Relaxed structures from a DFT study of an adatom of Hf on free-standing monolayer 1T-SnS2

They can include metastable forms and reference structures, such as a clean host or a free molecule. Learned potentials proposed many of the starting structures, and made any amorphous part.

A slab (HfS72Sn36), relaxed in r2SCAN+rVV10:
109
Lattice="21.931 0 0 -10.9655 18.9928 0 0 0 19" pbc="T T F"
Sn 0.113 0.058 7.201
S 16.438 1.023 8.702
S 9.13 1.054 8.712
S 12.792 1.054 8.689
S 7.305 4.219 8.722
S 10.972 4.222 8.692
S 14.628 4.21 8.682
S 18.321 4.21 8.716
S -1.814 7.376 8.719
S 1.836 7.377 8.735
S 5.478 7.381 8.713
S 9.142 7.392 8.693
S 12.795 7.388 8.68
S 16.461 7.384 8.684
S 0.001 10.547 8.701
S 3.64 10.539 8.696
S -3.657 10.552 8.693
S 7.309 10.552 8.692
S 10.959 10.564 8.685
S 14.625 10.566 8.686
S -5.487 13.735 8.721
S -1.833 13.722 8.702
S 1.808 13.706 8.692
S 5.464 13.708 8.701
S 9.105 13.721 8.707
S 12.805 13.762 8.72
S 7.242 16.844 8.72
S -3.661 16.896 8.736
S -0.02 16.877 8.696
S 3.638 16.87 8.7
S 20.205 0.997 8.833
S 5.491 1.058 8.778
S -0.01 4.205 8.79
S 3.663 4.23 8.778
S -7.335 16.887 8.794
S 10.965 16.998 8.837
S 1.76 1.017 8.907
Sn 14.625 6.328 10.146
Sn 12.792 9.501 10.148
Sn 7.346 0.01 10.212
Sn 10.968 0.002 10.167
Sn 5.513 3.185 10.222
Sn 9.155 3.175 10.18
Sn 12.8 3.166 10.155
Sn 16.451 3.153 10.153
Sn -3.659 6.343 10.17
Sn 7.326 6.342 10.18
Sn 10.974 6.336 10.153
Sn 0.009 6.367 10.224
Sn 3.681 6.358 10.212
Sn -5.482 9.497 10.152
Sn -1.829 9.503 10.169
Sn 1.83 9.503 10.177
Sn 5.485 9.498 10.169
Sn 9.142 9.502 10.158
Sn 3.638 12.649 10.161
Sn 7.287 12.641 10.166
Sn -7.303 12.653 10.173
Sn -3.651 12.659 10.169
Sn -0.005 12.66 10.161
Sn 10.955 12.67 10.159
Sn -5.449 15.818 10.226
Sn -1.822 15.827 10.177
Sn 1.807 15.82 10.161
Sn 5.427 15.796 10.185
Sn 9.038 15.786 10.233
Sn 7.227 18.927 10.228
Sn 3.626 18.984 10.162
Sn -1.821 3.237 10.255
Sn 1.857 3.261 10.332
Sn -9.074 15.796 10.26
Sn -7.214 18.973 10.335
Hf 0.009 0.004 10.634
S 10.989 2.12 11.634
S 14.622 2.104 11.624
S 18.318 2.118 11.633
S 9.165 5.292 11.637
S 12.801 5.278 11.616
S 16.454 5.272 11.619
S -3.665 8.447 11.63
S 10.971 8.446 11.617
S 14.627 8.444 11.611
S 7.33 8.456 11.636
S -5.482 11.596 11.632
S -1.827 11.608 11.635
S 1.816 11.606 11.637
S 5.477 11.598 11.636
S 9.132 11.61 11.628
S 12.793 11.613 11.622
S -0.007 14.764 11.636
S 3.624 14.755 11.643
S 10.996 14.802 11.639
S 1.817 17.939 11.634
S 3.711 2.141 11.728
S 7.339 2.122 11.671
S -1.843 5.323 11.689
S 5.507 5.296 11.672
S 1.858 5.364 11.734
S 0.004 8.474 11.661
S 3.662 8.462 11.655
S -7.279 14.736 11.692
S 7.233 14.717 11.674
S -3.625 14.76 11.662
S -5.393 17.923 11.735
S -1.806 17.934 11.654
S 5.399 17.901 11.671
S 9.092 17.913 11.748
S -0.026 2.179 11.796
S -9.089 17.883 11.799

A slab (HfS72Sn36), relaxed in HSE06:
109
Lattice="21.9573 0 0 -10.9787 19.0156 0 0 0 19" pbc="T T F"
Sn -10.839 18.933 7.196
S 16.485 1.016 8.705
S 9.142 1.052 8.724
S 12.811 1.052 8.704
S 7.314 4.229 8.732
S 10.986 4.226 8.71
S 14.648 4.223 8.692
S 18.341 4.237 8.701
S -0.024 4.298 8.737
S -1.822 7.42 8.718
S 1.838 7.417 8.728
S 5.495 7.401 8.726
S 9.153 7.396 8.723
S 12.814 7.393 8.711
S 16.474 7.401 8.703
S -3.67 10.587 8.718
S -0.002 10.584 8.716
S 3.651 10.574 8.714
S 7.321 10.563 8.73
S 10.976 10.573 8.738
S 14.64 10.578 8.727
S -1.844 13.745 8.729
S 1.817 13.731 8.718
S 5.48 13.721 8.735
S -0.02 16.905 8.72
S 3.647 16.888 8.724
S 7.246 16.895 8.748
S 5.47 1.044 8.779
S 20.244 0.992 8.794
S 3.681 4.27 8.758
S 9.125 13.695 8.769
S -5.504 13.752 8.762
S 12.81 13.762 8.788
S -7.369 16.931 8.847
S -3.68 16.91 8.76
S 1.748 1.019 8.888
S 10.973 16.999 8.895
Sn 16.49 3.159 10.13
Sn 7.34 0.011 10.204
Sn 10.982 0.003 10.168
Sn 5.499 3.191 10.202
Sn 9.16 3.176 10.174
Sn 12.823 3.168 10.152
Sn -1.796 3.257 10.195
Sn 7.329 6.345 10.184
Sn 10.987 6.336 10.164
Sn 14.649 6.331 10.152
Sn -3.656 6.36 10.156
Sn 0.008 6.398 10.191
Sn 3.68 6.378 10.191
Sn -5.488 9.509 10.167
Sn -1.834 9.528 10.166
Sn 1.833 9.528 10.168
Sn 5.491 9.51 10.177
Sn 9.151 9.5 10.187
Sn 12.81 9.499 10.177
Sn 7.298 12.643 10.2
Sn -3.66 12.68 10.186
Sn -0.005 12.684 10.169
Sn 3.647 12.67 10.171
Sn 10.967 12.661 10.212
Sn 14.642 12.657 10.209
Sn -5.466 15.836 10.249
Sn 1.814 15.845 10.17
Sn 5.446 15.815 10.2
Sn -1.829 15.851 10.186
Sn 7.262 18.948 10.203
Sn 3.646 19.007 10.16
Sn 1.839 3.291 10.28
Sn -9.096 15.794 10.333
Sn 9.052 15.781 10.294
Sn -7.246 19.001 10.323
Hf 0.006 -0.001 10.613
S 7.336 2.124 11.639
S 11.001 2.116 11.612
S 14.657 2.109 11.595
S 18.362 2.08 11.566
S -1.837 5.342 11.642
S 5.504 5.302 11.647
S 9.167 5.288 11.623
S 12.826 5.275 11.604
S 16.485 5.273 11.593
S 7.332 8.445 11.636
S 10.985 8.434 11.626
S 14.651 8.434 11.613
S -3.667 8.458 11.616
S 0.001 8.49 11.632
S 3.664 8.475 11.634
S -5.481 11.609 11.639
S -1.831 11.63 11.628
S 1.82 11.628 11.626
S 5.473 11.607 11.638
S 12.811 11.602 11.645
S -0.007 14.791 11.629
S 3.629 14.775 11.638
S 5.436 17.942 11.649
S -1.814 17.964 11.638
S 1.822 17.968 11.62
S 3.716 2.099 11.685
S -0.033 2.179 11.742
S 1.851 5.406 11.687
S 9.141 11.599 11.655
S -7.278 14.743 11.719
S 7.222 14.712 11.698
S 11.026 14.749 11.698
S -3.631 14.777 11.662
S -5.426 17.955 11.714
S -9.074 17.923 11.804
S 9.08 17.969 11.751

A slab (HfS72Sn36, net moment 2 μB), relaxed in HSE06:
109
Lattice="21.9573 0 0 -10.9787 19.0156 0 0 0 19" pbc="T T F"
S 19.994 1.138 7.553
S 16.374 1.138 8.011
S 0.139 4.24 8.045
S 18.18 4.266 8.011
S -1.823 7.408 8.02
S -3.665 10.568 8.03
S 0.007 10.566 8.024
S 3.668 10.558 8.041
S -1.831 13.734 8.024
S 1.832 13.726 8.024
S 7.375 16.774 8.044
S -0.007 16.905 8.031
S 3.651 16.889 8.02
S 1.901 1.145 8.1
S 5.488 1.052 8.1
S 9.141 1.06 8.06
S 12.792 1.057 8.054
S 3.658 4.21 8.134
S 7.317 4.223 8.083
S 10.973 4.228 8.068
S 14.627 4.231 8.081
S 1.839 7.398 8.057
S 5.497 7.388 8.07
S 9.149 7.394 8.076
S 12.804 7.399 8.067
S 16.46 7.409 8.054
S 7.328 10.56 8.069
S 10.98 10.568 8.082
S 14.632 10.569 8.059
S -5.492 13.733 8.051
S 5.491 13.723 8.057
S 9.162 13.743 8.134
S 12.811 13.738 8.1
S 10.937 16.8 8.1
S -7.315 16.9 8.078
S -3.66 16.905 8.051
Sn -1.834 3.227 9.14
Sn 7.268 18.989 9.138
Sn -10.919 18.983 9.261
Sn 9.15 3.168 9.522
Sn 12.792 3.17 9.52
Sn 7.324 6.338 9.534
Sn 10.978 6.339 9.526
Sn -3.658 6.375 9.499
Sn 0.001 6.369 9.509
Sn 3.673 6.352 9.532
Sn 14.629 6.352 9.519
Sn -5.49 9.517 9.497
Sn -1.827 9.517 9.468
Sn 1.834 9.514 9.489
Sn 5.491 9.506 9.509
Sn 9.152 9.503 9.533
Sn 12.81 9.507 9.522
Sn -7.309 12.67 9.52
Sn -3.654 12.677 9.481
Sn 0 12.677 9.47
Sn 3.656 12.669 9.488
Sn 7.314 12.658 9.53
Sn -5.476 15.838 9.507
Sn -1.827 15.841 9.482
Sn 1.822 15.838 9.468
Sn 5.462 15.829 9.51
Sn -3.648 19.01 9.521
Sn -0.008 19.011 9.498
Sn 3.628 18.996 9.5
Sn 5.508 3.17 9.558
Sn 16.425 3.194 9.574
Sn 10.987 12.66 9.557
Sn -9.112 15.83 9.574
Sn -7.286 18.992 9.573
Sn 1.872 3.189 9.675
Sn 9.152 15.8 9.676
S -1.839 5.261 10.843
S 5.501 17.977 10.844
S -3.652 8.475 10.942
S -0.005 8.477 10.943
S -1.824 11.622 10.925
S 1.824 11.624 10.934
S -3.642 14.779 10.943
S 0.001 14.783 10.925
S 3.634 14.78 10.942
S -9.114 17.94 10.946
S 1.813 17.94 10.943
S 3.721 2.1 11.039
S 7.344 2.106 10.985
S 10.974 2.103 10.965
S 14.601 2.104 10.971
S 5.506 5.296 10.993
S 9.155 5.28 10.977
S 12.802 5.286 10.972
S 16.457 5.319 10.971
S 1.85 5.358 11.002
S 10.984 8.447 10.976
S 3.662 8.472 10.96
S 7.317 8.453 10.973
S 14.644 8.46 10.964
S -5.472 11.617 10.952
S 5.472 11.608 10.96
S 9.146 11.599 10.992
S 12.827 11.603 10.984
S 7.263 14.733 11.002
S 11.021 14.743 11.038
S -7.278 14.765 10.986
S -5.448 17.936 10.986
S -1.818 17.945 10.952
Hf 20.19 1.016 11.159
S 18.102 2.229 11.294
S 0.172 2.41 11.442
S 8.972 17.656 11.447

A slab (HfS72Sn36), relaxed in HSE06:
109
Lattice="21.9573 0 0 -10.9787 19.0156 0 0 0 19" pbc="T T F"
S 2.002 1.076 7.666
S 19.997 1.132 7.724
S 11.049 16.745 7.665
S 16.437 1.045 7.813
S 5.536 1.073 7.822
S 9.158 1.053 7.829
S 12.8 1.056 7.822
S 7.327 4.243 7.831
S 10.98 4.232 7.826
S 14.615 4.239 7.808
S 3.701 4.266 7.84
S 18.292 4.258 7.812
S -1.818 7.391 7.843
S 1.827 7.395 7.848
S 5.49 7.397 7.843
S 9.148 7.396 7.835
S 12.804 7.391 7.826
S 16.464 7.403 7.822
S 10.968 10.549 7.831
S -3.663 10.572 7.833
S 0.005 10.574 7.836
S 3.648 10.571 7.835
S 7.318 10.563 7.843
S 14.646 10.558 7.829
S -5.488 13.733 7.847
S -1.832 13.735 7.84
S 1.824 13.725 7.837
S 5.488 13.737 7.849
S 9.135 13.678 7.84
S 12.817 13.685 7.821
S -3.658 16.903 7.847
S -0.009 16.903 7.834
S 3.669 16.895 7.844
S -0.044 4.227 7.886
S -7.349 16.92 7.902
S 7.295 16.941 7.887
Sn -10.95 18.999 8.567
Sn 3.752 0.037 9.279
Sn 7.354 0.004 9.288
Sn 10.979 -0.001 9.282
Sn 18.204 0.02 9.289
Sn 1.893 3.226 9.312
Sn 5.526 3.197 9.287
Sn 9.16 3.178 9.287
Sn 12.801 3.173 9.275
Sn 16.436 3.188 9.255
Sn 20.064 3.241 9.289
Sn 7.327 6.349 9.297
Sn 10.978 6.34 9.285
Sn 14.632 6.343 9.275
Sn -3.672 6.37 9.279
Sn 0.006 6.364 9.322
Sn 3.673 6.368 9.303
Sn -5.488 9.509 9.282
Sn -1.827 9.515 9.286
Sn 1.831 9.516 9.289
Sn 5.486 9.51 9.295
Sn 9.144 9.497 9.297
Sn 12.807 9.494 9.287
Sn 10.973 12.632 9.287
Sn 14.652 12.645 9.288
Sn -3.655 12.674 9.29
Sn 0 12.677 9.289
Sn 3.653 12.673 9.289
Sn 7.3 12.651 9.303
Sn 12.823 15.748 9.279
Sn -5.469 15.835 9.326
Sn -1.825 15.844 9.29
Sn 1.824 15.841 9.286
Sn 5.471 15.829 9.323
Sn 9.132 15.764 9.313
Sn 3.626 19.011 9.28
S 7.332 2.119 10.737
S 10.99 2.112 10.734
S 14.627 2.116 10.722
S 18.293 2.116 10.726
S 9.159 5.291 10.742
S 12.81 5.282 10.728
S 16.46 5.291 10.721
S 10.976 8.438 10.742
S 14.645 8.442 10.733
S -3.673 8.459 10.74
S -5.484 11.613 10.744
S -1.83 11.627 10.742
S 1.826 11.623 10.745
S 12.81 11.607 10.737
S -7.325 14.743 10.75
S -0.006 14.787 10.743
S -5.452 17.989 10.75
S -1.82 17.959 10.744
S 1.816 17.968 10.74
S 3.733 2.075 10.763
S -1.864 5.325 10.754
S 5.501 5.289 10.75
S 1.858 5.351 10.776
S 7.329 8.446 10.752
S 0.005 8.465 10.755
S 3.659 8.46 10.752
S 5.482 11.617 10.752
S 9.149 11.607 10.751
S 7.273 14.731 10.777
S 11.05 14.746 10.763
S -3.64 14.779 10.759
S 3.65 14.779 10.756
S 5.435 17.968 10.755
S -0.087 2.321 11.019
S -8.894 17.812 10.991
S 8.926 17.933 11.02
Hf -10.952 19.001 11.335

A slab (HfS72Sn36), relaxed in HSE06:
109
Lattice="21.9573 0 0 -10.9787 19.0156 0 0 0 19" pbc="T T F"
S 9.149 1.068 7.722
S 1.874 7.442 7.713
S 16.426 7.442 7.708
S -1.828 7.45 7.686
S -3.673 10.579 7.672
S 0.016 10.579 7.674
S 3.684 10.56 7.724
S 14.614 10.561 7.72
S -5.494 13.722 7.697
S -1.829 13.735 7.666
S 1.835 13.721 7.699
S -3.655 16.902 7.692
S -0.004 16.901 7.691
S 1.918 1.072 7.834
S 5.511 1.059 7.759
S 12.787 1.059 7.756
S 16.381 1.072 7.83
S 3.654 4.208 7.796
S 7.315 4.222 7.765
S 10.982 4.222 7.762
S 14.644 4.208 7.79
S 0.081 4.347 7.758
S 18.219 4.347 7.755
S 5.503 7.389 7.759
S 9.148 7.392 7.773
S 12.794 7.389 7.754
S 7.332 10.562 7.794
S 10.966 10.563 7.792
S 5.487 13.693 7.792
S 12.811 13.694 7.791
S -7.309 16.873 7.767
S 3.65 16.872 7.766
S 9.149 13.762 7.917
S 7.312 16.743 7.897
S 10.988 16.744 7.898
S 20.129 1.374 8.055
Sn -1.829 9.55 9.114
Sn -3.655 12.68 9.119
Sn -0.004 12.68 9.12
Sn -1.829 15.838 9.122
Sn 5.499 3.169 9.237
Sn 9.149 3.169 9.207
Sn 12.8 3.169 9.232
Sn -1.829 3.544 9.152
Sn 7.325 6.33 9.222
Sn 10.974 6.33 9.219
Sn 3.677 6.352 9.21
Sn 14.622 6.352 9.203
Sn -3.704 6.464 9.165
Sn 0.045 6.464 9.169
Sn -5.505 9.538 9.151
Sn 1.847 9.538 9.156
Sn 5.494 9.496 9.218
Sn 9.149 9.489 9.248
Sn 12.805 9.496 9.213
Sn -7.299 12.641 9.188
Sn 3.641 12.641 9.19
Sn -5.458 15.822 9.156
Sn 1.799 15.822 9.156
Sn -10.623 18.79 9.247
Sn 6.965 18.79 9.243
Sn -7.204 18.981 9.25
Sn -3.627 19.006 9.172
Sn -0.031 19.006 9.17
Sn 3.545 18.981 9.247
Sn 1.838 3.2 9.298
Sn 16.46 3.2 9.293
Sn 7.314 12.64 9.292
Sn 10.985 12.64 9.291
Sn -9.068 15.734 9.29
Sn 5.41 15.734 9.289
Sn 9.149 15.798 9.51
Hf 20.127 0.838 10.581
S -1.83 5.53 10.635
S -3.669 8.536 10.608
S 0.009 8.536 10.61
S 3.652 8.465 10.645
S 14.646 8.464 10.64
S -5.46 11.616 10.612
S -1.83 11.636 10.577
S 1.801 11.617 10.615
S -3.633 14.773 10.591
S -0.026 14.774 10.591
S -1.829 17.935 10.612
S 1.728 17.927 10.65
S 3.687 2.1 10.704
S 7.336 2.097 10.654
S 10.964 2.098 10.652
S 14.612 2.1 10.7
S 5.499 5.284 10.673
S 9.15 5.27 10.668
S 12.801 5.284 10.667
S 1.852 5.363 10.665
S 16.446 5.363 10.659
S 7.313 8.429 10.679
S 10.987 8.429 10.676
S 5.453 11.575 10.684
S 9.15 11.564 10.731
S 12.846 11.574 10.681
S -7.223 14.709 10.671
S 3.565 14.71 10.672
S -5.386 17.926 10.651
S 7.224 14.682 10.794
S 11.074 14.682 10.794
S -8.858 17.798 10.77
S 5.2 17.8 10.767
S -0.07 2.582 10.941
S 18.366 2.582 10.938
S 9.148 17.565 11.334

A slab (HfS72Sn36, charge -1, net moment 1 μB), relaxed in HSE06:
109
Lattice="21.9573 0 0 -10.9787 19.0156 0 0 0 19" pbc="T T F"
S 20.134 0.661 7.057
S 1.925 1.162 8.345
S 16.378 1.165 8.341
S -1.83 7.419 8.435
S 1.844 7.42 8.438
S 16.454 7.421 8.441
S -3.666 10.584 8.432
S 0.005 10.583 8.428
S -1.831 13.745 8.445
S 7.339 16.694 8.414
S 10.963 16.693 8.417
S 5.45 1.034 8.518
S 12.847 1.035 8.512
S 9.148 1.051 8.488
S 3.644 4.225 8.492
S 7.312 4.21 8.481
S 10.985 4.211 8.48
S 14.655 4.226 8.492
S 0.026 4.258 8.479
S 18.272 4.259 8.478
S 5.491 7.389 8.465
S 9.149 7.385 8.474
S 12.807 7.39 8.467
S 3.671 10.575 8.451
S 7.32 10.557 8.474
S 10.98 10.557 8.478
S 14.627 10.576 8.458
S -5.49 13.741 8.464
S 1.829 13.74 8.455
S 9.151 13.728 8.534
S 5.481 13.751 8.508
S 12.819 13.751 8.517
S -7.313 16.884 8.479
S -3.661 16.903 8.472
S 0 16.903 8.467
S 3.654 16.884 8.468
Sn 18.565 0.126 8.893
Sn 21.696 0.124 8.897
Sn 5.476 3.152 9.936
Sn 9.149 3.158 9.932
Sn 12.823 3.152 9.933
Sn 3.666 6.341 9.916
Sn 7.318 6.328 9.921
Sn 10.98 6.328 9.922
Sn 14.633 6.34 9.918
Sn -3.69 6.41 9.897
Sn 0.03 6.41 9.897
Sn -5.503 9.539 9.89
Sn -1.829 9.542 9.87
Sn 1.844 9.539 9.884
Sn 5.492 9.508 9.914
Sn 9.149 9.505 9.929
Sn 12.806 9.508 9.919
Sn -7.328 12.694 9.929
Sn -3.663 12.695 9.893
Sn 0.004 12.695 9.888
Sn 3.669 12.694 9.918
Sn 7.312 12.674 9.939
Sn 10.986 12.673 9.944
Sn -5.497 15.85 9.931
Sn 1.839 15.85 9.921
Sn -1.829 15.854 9.911
Sn -3.671 19.004 9.94
Sn 0.011 19.004 9.935
Sn 1.82 3.158 9.964
Sn 16.48 3.157 9.964
Sn -1.83 3.406 9.954
Sn -9.148 15.897 10.019
Sn 5.489 15.897 10.009
Sn -7.374 18.954 9.987
Sn 3.714 18.954 9.979
Sn 9.149 15.843 10.06
Hf 20.128 0.752 11.275
S -3.663 8.501 11.339
S 0.006 8.501 11.337
S -1.828 11.63 11.335
S 1.823 11.622 11.346
S 3.64 2.113 11.39
S 7.317 2.114 11.386
S 10.983 2.112 11.383
S 14.657 2.111 11.386
S 1.828 5.324 11.363
S 5.489 5.28 11.374
S 9.149 5.275 11.373
S 12.809 5.278 11.374
S 16.471 5.323 11.364
S -1.83 5.431 11.373
S 7.314 8.433 11.368
S 10.983 8.432 11.37
S 3.652 8.456 11.351
S 14.646 8.454 11.356
S -5.48 11.621 11.353
S 5.476 11.588 11.376
S 9.148 11.581 11.389
S 12.821 11.587 11.383
S 7.286 14.716 11.422
S 11.009 14.717 11.427
S -7.284 14.763 11.4
S -3.648 14.785 11.362
S -0.007 14.785 11.357
S 3.625 14.763 11.39
S -5.458 17.948 11.396
S 1.8 17.947 11.388
S -9.128 17.957 11.361
S -1.828 17.956 11.376
S 5.464 17.955 11.354
S 0.03 2.325 11.66
S 18.266 2.324 11.663
S 9.144 17.509 11.943

A slab (HfS72Sn36, charge -1, net moment 1 μB), relaxed in HSE06:
109
Lattice="21.9573 0 0 -10.9787 19.0156 0 0 0 19" pbc="T T F"
S 10.626 16.782 7.506
S 2.033 0.994 7.756
S 9.189 1.054 7.948
S 19.992 1.141 7.888
S 7.367 4.241 7.917
S 11 4.232 7.941
S 3.731 4.262 7.888
S 1.81 7.383 7.918
S 5.491 7.387 7.9
S 9.163 7.39 7.917
S 7.294 10.534 7.885
S 10.987 10.549 7.934
S -0.012 10.559 7.931
S 3.634 10.552 7.898
S 9.102 13.638 7.851
S 1.81 13.73 7.927
S 5.449 13.721 7.898
S 3.641 16.901 7.949
S 5.566 1.074 7.961
S 12.818 1.06 7.951
S 16.443 1.061 7.956
S -0.1 4.221 7.974
S 14.629 4.239 7.951
S 18.267 4.239 7.971
S -1.834 7.386 7.963
S 12.819 7.403 7.953
S 16.464 7.402 7.964
S -3.661 10.568 7.957
S 14.645 10.575 7.98
S -5.48 13.749 7.985
S -1.829 13.726 7.954
S 12.813 13.683 7.982
S -3.616 16.894 7.99
S 0.014 16.902 7.952
S 7.253 16.924 7.977
S -7.138 17.028 8.019
Sn 11.029 18.877 8.611
Sn 5.481 9.494 9.343
Sn 7.292 12.639 9.332
Sn 3.644 12.659 9.35
Sn 9.127 15.732 9.267
Sn 7.371 0.003 9.419
Sn 10.993 0 9.407
Sn 18.234 0.003 9.419
Sn 1.91 3.186 9.357
Sn 5.549 3.189 9.367
Sn 9.177 3.178 9.395
Sn 12.81 3.179 9.405
Sn 16.436 3.187 9.406
Sn 20.075 3.209 9.436
Sn 0.005 6.333 9.413
Sn 3.669 6.34 9.358
Sn 7.33 6.344 9.366
Sn -3.674 6.361 9.417
Sn 10.986 6.35 9.394
Sn 14.632 6.355 9.415
Sn -5.496 9.524 9.417
Sn -1.836 9.509 9.397
Sn 1.822 9.494 9.361
Sn 9.142 9.498 9.361
Sn 12.808 9.524 9.415
Sn -7.328 12.706 9.444
Sn -3.668 12.685 9.413
Sn -0.009 12.668 9.385
Sn 10.971 12.662 9.383
Sn -1.818 15.846 9.415
Sn 1.82 15.837 9.392
Sn 5.451 15.82 9.397
Sn 3.64 19.012 9.408
Sn 3.782 0.027 9.481
Sn -5.474 15.855 9.481
Sn 12.781 15.874 9.505
S 7.381 2.144 10.848
S 5.517 5.3 10.816
S 9.164 5.301 10.834
S 1.865 5.354 10.846
S 7.312 8.442 10.809
S 10.972 8.445 10.84
S 0.003 8.455 10.841
S 3.666 8.454 10.804
S 1.829 11.608 10.818
S 5.472 11.602 10.796
S 9.11 11.572 10.797
S 7.277 14.743 10.776
S 3.632 14.764 10.837
S 3.796 2.138 10.861
S 11.005 2.123 10.854
S 14.63 2.121 10.859
S 18.273 2.107 10.867
S -1.867 5.311 10.878
S 12.808 5.288 10.855
S 16.454 5.29 10.868
S 14.632 8.449 10.869
S -3.667 8.458 10.865
S -5.481 11.609 10.871
S -1.825 11.617 10.85
S 12.787 11.607 10.876
S -7.223 14.731 10.941
S 10.7 14.656 10.884
S -3.616 14.781 10.885
S 0.012 14.778 10.851
S -5.367 17.991 10.928
S -1.776 17.972 10.875
S 1.833 17.954 10.859
S 5.446 17.968 10.867
S 8.918 17.779 11.041
S -0.082 2.344 11.144
Hf 21.955 -0.001 11.403
S -8.791 18.215 11.494

A slab (HfS72Sn36, charge -1, net moment 1 μB), relaxed in HSE06:
109
Lattice="21.9573 0 0 -10.9787 19.0156 0 0 0 19" pbc="T T F"
S 20.138 1.213 7.319
S 1.909 1.151 8.103
S 16.394 1.152 8.092
S 0.149 4.28 8.08
S 18.154 4.279 8.074
S -1.828 7.43 8.112
S -3.665 10.575 8.147
S 0.008 10.574 8.146
S -1.829 13.731 8.144
S 1.829 13.725 8.15
S 7.392 16.744 8.137
S 10.906 16.748 8.141
S -7.307 16.887 8.148
S -3.656 16.898 8.148
S -0.005 16.898 8.141
S 3.649 16.884 8.13
S 5.473 1.042 8.186
S 12.817 1.047 8.169
S 9.146 1.054 8.157
S 3.653 4.217 8.211
S 7.316 4.222 8.172
S 10.981 4.224 8.168
S 14.648 4.218 8.203
S 1.841 7.417 8.158
S 5.492 7.397 8.174
S 9.149 7.398 8.178
S 12.807 7.398 8.171
S 16.46 7.418 8.155
S 3.667 10.57 8.166
S 7.323 10.57 8.188
S 10.978 10.573 8.189
S 14.633 10.575 8.167
S -5.487 13.728 8.157
S 5.489 13.739 8.192
S 12.81 13.751 8.204
S 9.151 13.767 8.275
Sn 21.834 0.053 9.005
Sn 18.374 0.022 9.074
Sn -1.829 3.197 9.117
Sn 5.487 3.16 9.633
Sn 9.149 3.164 9.611
Sn 12.811 3.162 9.623
Sn 3.663 6.341 9.626
Sn 7.319 6.334 9.625
Sn 10.981 6.335 9.623
Sn 14.638 6.342 9.621
Sn -3.652 6.362 9.587
Sn -0.005 6.361 9.591
Sn -5.491 9.517 9.608
Sn -1.829 9.517 9.582
Sn 1.834 9.515 9.609
Sn 5.491 9.51 9.625
Sn 9.151 9.511 9.638
Sn 12.81 9.512 9.624
Sn -7.319 12.686 9.625
Sn -3.659 12.681 9.6
Sn 0.001 12.681 9.597
Sn 3.662 12.682 9.619
Sn -5.489 15.845 9.603
Sn -1.829 15.845 9.593
Sn 1.83 15.844 9.589
Sn 5.475 15.865 9.645
Sn -3.664 19.008 9.61
Sn 0.002 19.009 9.601
Sn 3.674 18.982 9.621
Sn 1.829 3.166 9.725
Sn 16.472 3.167 9.716
Sn 7.32 12.679 9.658
Sn 10.982 12.682 9.661
Sn -9.132 15.878 9.668
Sn -7.342 18.976 9.651
Sn 9.151 15.865 9.857
S -1.83 5.225 10.89
S -3.65 8.465 11.045
S -0.008 8.467 11.047
S -1.828 11.622 11.045
S -3.649 14.787 11.049
S -0.004 14.789 11.044
S -9.15 17.965 10.992
S -1.825 17.954 11.049
S 5.504 17.974 10.957
Hf 20.138 0.936 11.13
S 3.694 2.102 11.097
S 7.333 2.108 11.066
S 10.971 2.107 11.06
S 14.605 2.097 11.082
S 1.84 5.339 11.076
S 5.502 5.286 11.079
S 9.152 5.276 11.067
S 12.8 5.285 11.073
S 16.461 5.336 11.071
S 7.318 8.444 11.076
S 10.983 8.443 11.075
S 3.661 8.461 11.068
S 14.639 8.459 11.066
S -5.478 11.618 11.061
S 1.823 11.621 11.058
S 5.475 11.604 11.082
S 9.15 11.593 11.107
S 12.824 11.602 11.085
S 7.253 14.736 11.137
S 11.041 14.736 11.145
S -7.282 14.775 11.078
S 3.628 14.781 11.065
S -5.458 17.943 11.067
S 1.809 17.945 11.051
S 0.147 2.338 11.427
S 18.157 2.33 11.418
S 9.144 17.606 11.681
